Relaxed structures: Y2S2Se

In Y2S2Se, a fraction x of the Se atoms was replaced by Te. Every composition used one cell of 10 atoms with 2 of these sites, and the atoms and the lattice relaxed.

Y2S2Se (Immm), relaxed in rev-vdW-DF2 (VASP):
{"group": "Immm", "cell": {"a": 4.01, "b": 5.369, "c": 12.586}, "sites": [["S", "4j", 0, 0.5, 0.1925], ["Se", "2b", 0, 0.5, 0.5], ["Y", "4i", 0, 0, 0.1615]]}

Y2S2Se (Immm), relaxed in BEEF-vdW (VASP):
{"group": "Immm", "cell": {"a": 4.054, "b": 5.401, "c": 12.806}, "sites": [["S", "4j", 0, 0.5, 0.196], ["Se", "2b", 0, 0.5, 0.5], ["Y", "4i", 0, 0, 0.1608]]}

Y2S2Se (Immm), relaxed in r2SCAN+D3(BJ) (our DFT code):
{"group": "Immm", "cell": {"a": 4.017, "b": 5.365, "c": 12.624}, "sites": [["S", "4j", 0, 0.5, 0.194], ["Se", "2b", 0, 0.5, 0.5], ["Y", "4i", 0, 0, 0.1608]]}

Y2S2Se (Immm), relaxed in r2SCANh+SOC (our DFT code):
{"group": "Immm", "cell": {"a": 4.033, "b": 5.374, "c": 12.747}, "sites": [["S", "4j", 0, 0.5, 0.1964], ["Se", "2b", 0, 0.5, 0.5], ["Y", "4i", 0, 0, 0.1603]]}

Y4S4TeSe (C2/m), relaxed in PBEsol (our DFT code):
{"group": "C2/m", "cell": {"a": 6.697, "b": 12.907, "c": 6.699, "beta": 105.15}, "sites": [["S", "4g", 0, 0.299, 0], ["S", "4h", 0, 0.1952, 0.5], ["Se", "2d", 0, 0.5, 0.5], ["Te", "2a", 0, 0, 0], ["Y", "8j", 0.2403, 0.336, 0.7442]]}

Y4S4TeSe (C2/m), relaxed in r2SCAN (our DFT code):
{"group": "C2/m", "cell": {"a": 6.766, "b": 13.107, "c": 6.767, "beta": 104.87}, "sites": [["S", "4g", 0, 0.3023, 0], ["S", "4h", 0, 0.2026, 0.5], ["Se", "2a", 0, 0, 0], ["Te", "2d", 0, 0.5, 0.5], ["Y", "8j", 0.2405, 0.1632, 0.2446]]}

Y4S4TeSe (C2/m), relaxed in rev-vdW-DF2 (VASP):
{"group": "C2/m", "cell": {"a": 6.74, "b": 12.941, "c": 6.742, "beta": 105.17}, "sites": [["S", "4g", 0, 0.3061, 0], ["S", "4h", 0, 0.1994, 0.5], ["Se", "2a", 0, 0, 0], ["Te", "2d", 0, 0.5, 0.5], ["Y", "8j", 0.2403, 0.1643, 0.2442]]}

Y4S4TeSe (C2/m), relaxed in BEEF-vdW (VASP):
{"group": "C2/m", "cell": {"a": 6.794, "b": 13.166, "c": 6.795, "beta": 104.84}, "sites": [["S", "4g", 0, 0.2976, 0], ["S", "4h", 0, 0.1976, 0.5], ["Se", "2d", 0, 0.5, 0.5], ["Te", "2a", 0, 0, 0], ["Y", "8j", 0.2404, 0.3364, 0.7446]]}

Y4S4TeSe (C2/m), relaxed in r2SCAN+D3(BJ) (our DFT code):
{"group": "C2/m", "cell": {"a": 6.742, "b": 12.986, "c": 6.743, "beta": 104.98}, "sites": [["S", "4g", 0, 0.2992, 0], ["S", "4h", 0, 0.1957, 0.5], ["Se", "2d", 0, 0.5, 0.5], ["Te", "2a", 0, 0, 0], ["Y", "8j", 0.2404, 0.3364, 0.7444]]}

Y4S4TeSe (C2/m), relaxed in r2SCANh+SOC (our DFT code):
{"group": "C2/m", "cell": {"a": 6.76, "b": 13.106, "c": 6.761, "beta": 104.84}, "sites": [["S", "4g", 0, 0.2971, 0], ["S", "4h", 0, 0.198, 0.5], ["Se", "2d", 0, 0.5, 0.5], ["Te", "2a", 0, 0, 0], ["Y", "8j", 0.2405, 0.3369, 0.7446]]}

Y4S4TeSe (C2/m), relaxed in LDA (CP2K):
{"group": "C2/m", "cell": {"a": 6.622, "b": 12.722, "c": 6.624, "beta": 105.31}, "sites": [["S", "4g", 0, 0.3005, 0], ["S", "4h", 0, 0.1935, 0.5], ["Se", "2d", 0, 0.5, 0.5], ["Te", "2a", 0, 0, 0], ["Y", "8j", 0.2401, 0.3357, 0.744]]}

Y2S2Te (Immm), relaxed in r2SCAN+D3(BJ) (our DFT code):
{"group": "Immm", "cell": {"a": 4.175, "b": 5.339, "c": 13.367}, "sites": [["S", "4j", 0, 0.5, 0.2018], ["Te", "2b", 0, 0.5, 0.5], ["Y", "4i", 0, 0, 0.1667]]}

Y2S2Te (Immm), relaxed in r2SCANh+SOC (our DFT code):
{"group": "Immm", "cell": {"a": 4.194, "b": 5.348, "c": 13.483}, "sites": [["S", "4j", 0, 0.5, 0.204], ["Te", "2b", 0, 0.5, 0.5], ["Y", "4i", 0, 0, 0.1662]]}

Y2S2Te (Immm), relaxed in LDA (CP2K):
{"group": "Immm", "cell": {"a": 4.083, "b": 5.262, "c": 13.073}, "sites": [["S", "4j", 0, 0.5, 0.1995], ["Te", "2b", 0, 0.5, 0.5], ["Y", "4i", 0, 0, 0.1679]]}
